Relaxed structures from a DFT study of Na on Hf's site in HfO2 (P21/c)

They can include metastable forms and reference structures, such as a clean host or a free molecule. Learned potentials proposed many of the starting structures, and made any amorphous part.

A periodic cell (Hf47NaO96, charge -3), relaxed in HSE06:
144
Lattice="-4.2463 10.3485 -5.2284 4.2463 10.3485 5.2284 11.134 -5.1742 -5.2284" pbc="T T T"
Hf 7.773 7.55 -8.915
O 6.212 6.408 -7.951
O 6.708 3.905 -7.77
O 6.693 9.078 -7.707
O 8.533 1.721 -7.051
O 3.403 6.861 -7.045
O 8.521 6.901 -7.038
Hf 0.004 7.996 -6.766
Hf 5.112 7.981 -6.75
Hf 5.126 2.794 -6.732
Hf 7.346 0.247 -6.253
Hf 2.21 5.384 -6.31
Hf 7.314 5.36 -6.301
Hf 2.203 10.603 -6.334
Hf 7.334 10.571 -6.312
O 9.084 -0.9 -6.075
O 3.839 4.237 -6.012
O 9.074 4.321 -6.047
O 3.925 9.45 -6.017
O -1.194 9.486 -6.025
O 9.061 9.477 -6.015
O 5.651 1.236 -5.458
O 10.908 11.684 -5.361
O 10.894 -3.849 -5.338
O 10.904 1.337 -5.343
O 0.631 6.503 -5.343
O 5.76 6.544 -5.34
O 10.922 6.542 -5.341
O 0.632 11.696 -5.285
O 5.792 11.666 -5.323
O 6.159 3.947 -5.244
O 1.102 9.004 -5.111
O 6.258 9.033 -5.108
O 8.093 0.746 -4.456
O 2.951 6.049 -4.43
O 8.085 6.067 -4.439
O -2.176 11.218 -4.415
O 2.912 11.171 -4.356
O 8.109 11.247 -4.435
Hf 9.756 -0.203 -4.162
Hf 4.692 4.927 -4.147
Hf 9.8 4.948 -4.125
Hf -0.445 10.138 -4.137
Hf 4.663 10.143 -4.148
Hf 9.812 10.142 -4.128
Hf 9.805 15.294 -4.14
Na 6.884 2.436 -3.705
Hf 12.014 2.381 -3.688
Hf 1.775 7.54 -3.704
Hf 6.901 7.552 -3.712
Hf 12.019 7.551 -3.69
Hf 1.765 12.714 -3.693
Hf 6.895 12.721 -3.708
Hf 12.03 12.723 -3.706
O 8.648 -1.771 -3.427
O 3.459 3.454 -3.422
O 8.762 3.512 -3.37
O -1.622 8.63 -3.421
O 3.488 8.627 -3.414
O 8.615 8.66 -3.404
O -1.637 13.814 -3.409
O 3.485 13.803 -3.418
O 8.609 13.82 -3.407
O 5.323 6.492 -2.753
O 10.471 11.624 -2.766
O 10.476 1.244 -2.72
O 0.203 6.429 -2.73
O 10.451 6.432 -2.718
O 0.191 11.601 -2.707
O 5.306 11.619 -2.732
O 5.321 16.778 -2.73
O 5.168 1.168 -2.604
O 5.852 -1.284 -2.504
O 0.671 3.923 -2.505
O 11.064 3.926 -2.491
O 5.675 4.037 -2.451
O 0.682 9.097 -2.498
O 5.796 9.118 -2.504
O 10.929 9.091 -2.493
O 0.671 14.268 -2.489
O 5.79 14.27 -2.504
O 2.47 1.746 -1.795
O 12.8 1.695 -1.822
O 2.513 6.888 -1.811
O 7.642 6.886 -1.826
O 12.776 6.875 -1.817
O 2.501 12.083 -1.787
O 7.621 12.053 -1.831
O 2.521 17.253 -1.804
O 7.662 1.688 -1.629
Hf 4.27 2.787 -1.557
Hf 9.28 2.797 -1.574
Hf -0.883 2.794 -1.529
Hf -0.898 7.982 -1.521
Hf 4.237 7.976 -1.54
Hf 9.356 7.989 -1.514
Hf 4.233 13.148 -1.53
Hf -0.906 13.155 -1.518
Hf 1.34 0.224 -1.084
Hf 1.338 5.379 -1.073
Hf 6.441 5.395 -1.104
Hf 11.586 5.373 -1.089
Hf 1.326 10.569 -1.079
Hf 6.472 10.564 -1.083
Hf 1.337 15.743 -1.095
O 3.043 4.296 -0.788
O 8.162 4.329 -0.787
O 13.324 4.292 -0.8
O 8.138 9.436 -0.786
O 3.052 9.486 -0.812
O 3.054 14.662 -0.815
O 4.885 6.507 -0.125
O 10.013 6.497 -0.112
O 4.878 11.676 -0.119
O 0.257 3.831 0.108
O 5.37 3.844 0.137
O 10.482 3.846 0.115
O 0.251 9.022 0.104
O 5.357 9.011 0.112
O 10.488 8.989 0.114
O 0.247 14.211 0.125
O 5.341 14.183 0.115
O 0.251 19.361 0.101
O 12.333 6.031 0.801
O 2.082 6.053 0.801
O 7.2 6.06 0.815
O 2.07 11.21 0.813
O 7.181 11.213 0.807
O 2.078 16.39 0.797
Hf 3.794 4.955 1.076
Hf 8.915 4.957 1.078
Hf 3.793 10.13 1.08
Hf 8.972 10.203 1.1
Hf 3.791 15.308 1.087
Hf 11.148 7.539 1.526
Hf 6.046 7.563 1.527
Hf 6.018 12.717 1.53
O 2.636 8.617 1.798
O 7.75 8.657 1.826
O 2.62 13.791 1.791
O 4.469 6.432 2.488
O 4.436 11.593 2.493
O 4.936 9.1 2.726
Hf 3.364 7.975 3.689

A periodic cell (Hf47NaO96, charge -3), relaxed in DD-r2SCAN (22% exact exchange):
144
Lattice="-4.2408 10.328 -5.2028 4.2408 10.328 5.2028 11.0645 -5.164 -5.2028" pbc="T T T"
Hf 7.705 7.538 -8.871
O 6.151 6.392 -7.906
O 6.657 3.899 -7.735
O 6.641 9.063 -7.676
O 8.455 1.738 -6.997
O 3.348 6.87 -6.991
O 8.442 6.908 -6.984
Hf 5.083 2.785 -6.697
Hf -0.018 7.976 -6.732
Hf 5.067 7.96 -6.718
Hf 7.26 5.345 -6.27
Hf 2.177 5.371 -6.279
Hf 7.276 10.547 -6.281
Hf 2.169 10.577 -6.304
Hf 7.287 0.245 -6.22
O 9.037 -0.87 -6.064
O 3.818 4.252 -6.003
O 9.028 4.335 -6.037
O -1.195 9.485 -6.012
O 3.902 9.456 -6.01
O 9.013 9.479 -6.004
O 5.602 1.238 -5.422
O 10.817 -3.839 -5.306
O 10.826 1.335 -5.31
O 0.603 6.492 -5.311
O 5.709 6.53 -5.309
O 10.844 6.528 -5.309
O 5.738 11.644 -5.294
O 0.604 11.673 -5.257
O 10.831 11.662 -5.329
O 6.121 3.933 -5.217
O 1.087 8.985 -5.092
O 6.216 9.011 -5.089
O 8.016 0.718 -4.407
O 2.907 6.016 -4.39
O 8.016 6.031 -4.397
O -2.194 11.175 -4.375
O 8.038 11.202 -4.395
O 2.866 11.122 -4.313
Hf 9.695 -0.199 -4.138
Hf 4.66 4.919 -4.125
Hf 9.738 4.936 -4.103
Hf -0.455 10.12 -4.116
Hf 4.627 10.125 -4.128
Hf 9.752 10.125 -4.108
Hf 9.745 15.266 -4.119
Na 6.833 2.428 -3.684
Hf 11.94 2.378 -3.67
Hf 1.753 7.527 -3.687
Hf 6.852 7.54 -3.693
Hf 11.946 7.538 -3.672
Hf 1.743 12.69 -3.678
Hf 6.847 12.699 -3.69
Hf 11.958 12.699 -3.687
O 8.611 -1.793 -3.431
O 3.444 3.428 -3.423
O 8.725 3.468 -3.38
O -1.611 8.591 -3.421
O 3.475 8.587 -3.417
O 8.577 8.62 -3.407
O -1.627 13.765 -3.41
O 3.472 13.752 -3.423
O 8.571 13.77 -3.409
O 10.408 1.239 -2.7
O 0.185 6.413 -2.71
O 10.383 6.417 -2.699
O 5.282 6.474 -2.733
O 0.174 11.576 -2.689
O 5.265 11.592 -2.714
O 10.404 11.599 -2.745
O 5.279 16.742 -2.711
O 5.131 1.162 -2.591
O 5.818 -1.28 -2.497
O 0.664 3.916 -2.497
O 11.002 3.924 -2.483
O 0.676 9.08 -2.491
O 5.765 9.1 -2.498
O 10.874 9.077 -2.485
O 0.666 14.24 -2.483
O 5.758 14.242 -2.496
O 5.65 4.027 -2.445
O 12.715 1.712 -1.795
O 2.441 1.759 -1.77
O 2.479 6.895 -1.783
O 7.582 6.894 -1.798
O 12.692 6.884 -1.788
O 7.563 12.05 -1.803
O 2.467 12.08 -1.761
O 2.486 17.238 -1.778
O 7.588 1.721 -1.59
Hf 4.248 2.779 -1.551
Hf 9.227 2.787 -1.567
Hf -0.885 2.787 -1.519
Hf -0.897 7.962 -1.512
Hf 4.211 7.957 -1.532
Hf 9.307 7.968 -1.507
Hf -0.906 13.124 -1.509
Hf 4.207 13.118 -1.522
Hf 1.327 0.221 -1.079
Hf 1.325 5.364 -1.068
Hf 6.404 5.38 -1.1
Hf 11.523 5.359 -1.082
Hf 1.313 10.545 -1.075
Hf 6.433 10.54 -1.079
Hf 1.324 15.707 -1.09
O 3.037 4.305 -0.801
O 8.139 4.348 -0.807
O 13.269 4.305 -0.814
O 8.107 9.436 -0.801
O 3.047 9.488 -0.826
O 3.049 14.653 -0.829
O 4.853 6.496 -0.118
O 9.957 6.486 -0.105
O 4.845 11.655 -0.113
O 0.259 3.821 0.104
O 5.35 3.834 0.13
O 10.436 3.834 0.109
O 0.255 9.001 0.099
O 5.335 8.99 0.106
O 10.439 8.967 0.108
O 0.251 14.179 0.119
O 5.32 14.153 0.11
O 0.254 19.32 0.096
O 2.058 6.02 0.816
O 7.15 6.025 0.831
O 12.258 5.996 0.817
O 2.047 11.168 0.827
O 7.133 11.17 0.82
O 2.054 16.336 0.811
Hf 3.778 4.946 1.071
Hf 8.875 4.95 1.073
Hf 3.777 10.113 1.076
Hf 8.929 10.182 1.095
Hf 3.776 15.279 1.083
Hf 6.016 7.549 1.518
Hf 11.095 7.527 1.518
Hf 5.991 12.694 1.523
O 2.639 8.58 1.772
O 7.727 8.619 1.799
O 2.625 13.743 1.765
O 4.445 6.416 2.482
O 4.414 11.568 2.488
O 4.923 9.083 2.707
Hf 3.358 7.956 3.671

A periodic cell (Hf47NaO96, charge -3), relaxed in r2SCAN:
144
Lattice="-4.2421 10.3633 -5.2226 4.2421 10.3633 5.2226 11.0983 -5.1817 -5.2226" pbc="T T T"
Hf 7.735 7.559 -8.907
O 6.174 6.413 -7.938
O 6.688 3.912 -7.761
O 6.672 9.095 -7.703
O 8.487 1.744 -7.021
O 3.369 6.894 -7.016
O 8.474 6.932 -7.008
Hf -0.005 8.008 -6.756
Hf 5.107 2.798 -6.721
Hf 5.091 7.994 -6.742
Hf 2.191 5.394 -6.305
Hf 7.284 5.367 -6.296
Hf 2.182 10.618 -6.328
Hf 7.301 10.587 -6.307
Hf 7.314 0.25 -6.245
O 9.065 -0.874 -6.089
O 9.054 4.347 -6.06
O 3.835 4.266 -6.028
O -1.189 9.518 -6.037
O 3.918 9.488 -6.034
O 9.041 9.512 -6.029
O 5.621 1.245 -5.442
O 10.861 11.702 -5.351
O 10.847 -3.852 -5.328
O 10.856 1.341 -5.332
O 0.61 6.515 -5.334
O 5.726 6.553 -5.331
O 10.875 6.552 -5.332
O 0.611 11.713 -5.279
O 5.757 11.684 -5.317
O 6.147 3.946 -5.233
O 1.102 9.015 -5.109
O 6.243 9.041 -5.106
O 8.044 0.723 -4.424
O 2.922 6.037 -4.405
O 8.043 6.051 -4.411
O -2.19 11.214 -4.39
O 8.066 11.24 -4.408
O 2.884 11.164 -4.331
Hf 9.725 -0.204 -4.153
Hf 4.678 4.933 -4.14
Hf 9.77 4.948 -4.117
Hf -0.448 10.15 -4.13
Hf 4.646 10.155 -4.141
Hf 9.783 10.154 -4.121
Hf 9.775 15.313 -4.133
Na 6.85 2.433 -3.698
Hf 11.971 2.382 -3.686
Hf 1.761 7.548 -3.702
Hf 6.873 7.56 -3.71
Hf 11.978 7.56 -3.687
Hf 1.751 12.73 -3.692
Hf 6.867 12.737 -3.706
Hf 11.989 12.738 -3.703
O 8.633 -1.798 -3.445
O 3.457 3.439 -3.438
O 8.747 3.48 -3.393
O -1.612 8.621 -3.436
O 3.485 8.618 -3.432
O 8.6 8.649 -3.422
O -1.627 13.812 -3.425
O 3.483 13.8 -3.437
O 8.594 13.817 -3.424
O 10.428 11.637 -2.757
O 10.433 1.243 -2.712
O 0.187 6.434 -2.723
O 10.408 6.438 -2.712
O 5.294 6.495 -2.746
O 0.175 11.615 -2.702
O 5.278 11.631 -2.726
O 5.292 16.799 -2.724
O 5.144 1.169 -2.604
O 5.839 -1.283 -2.505
O 0.674 3.93 -2.505
O 11.037 3.938 -2.491
O 5.672 4.038 -2.453
O 0.685 9.112 -2.498
O 5.785 9.132 -2.505
O 10.906 9.109 -2.491
O 0.675 14.29 -2.491
O 5.779 14.292 -2.505
O 12.748 1.718 -1.799
O 2.452 1.765 -1.775
O 2.49 6.918 -1.788
O 7.604 6.917 -1.803
O 12.726 6.907 -1.793
O 2.479 12.12 -1.766
O 7.584 12.092 -1.807
O 2.496 17.297 -1.782
O 7.613 1.723 -1.602
Hf 4.261 2.793 -1.554
Hf 9.252 2.802 -1.57
Hf -0.882 2.801 -1.523
Hf -0.895 7.995 -1.517
Hf 4.224 7.989 -1.536
Hf 9.332 8.001 -1.511
Hf -0.905 13.174 -1.513
Hf 4.222 13.168 -1.526
Hf 1.33 0.227 -1.084
Hf 1.328 5.387 -1.073
Hf 6.418 5.405 -1.105
Hf 11.549 5.383 -1.089
Hf 1.316 10.586 -1.08
Hf 6.448 10.581 -1.085
Hf 1.327 15.766 -1.096
O 3.044 4.32 -0.807
O 13.299 4.32 -0.819
O 8.154 4.36 -0.811
O 3.053 9.52 -0.831
O 8.126 9.469 -0.808
O 3.056 14.702 -0.834
O 4.86 6.519 -0.121
O 9.976 6.508 -0.108
O 4.853 11.695 -0.116
O 0.264 3.833 0.106
O 5.364 3.846 0.132
O 10.462 3.846 0.111
O 0.259 9.031 0.101
O 5.35 9.02 0.108
O 10.467 8.998 0.11
O 0.255 14.228 0.122
O 5.336 14.201 0.112
O 0.258 19.385 0.099
O 2.063 6.041 0.822
O 7.167 6.045 0.835
O 12.286 6.017 0.822
O 2.052 11.206 0.832
O 7.15 11.208 0.825
O 2.06 16.393 0.816
Hf 3.786 4.959 1.077
Hf 8.895 4.962 1.079
Hf 3.785 10.143 1.082
Hf 8.951 10.214 1.101
Hf 3.784 15.327 1.089
Hf 11.116 7.548 1.521
Hf 6.026 7.571 1.523
Hf 6.001 12.732 1.527
O 2.64 8.609 1.777
O 7.741 8.649 1.803
O 2.626 13.79 1.77
O 4.448 6.437 2.489
O 4.417 11.607 2.495
O 4.934 9.115 2.72
Hf 3.361 7.988 3.687
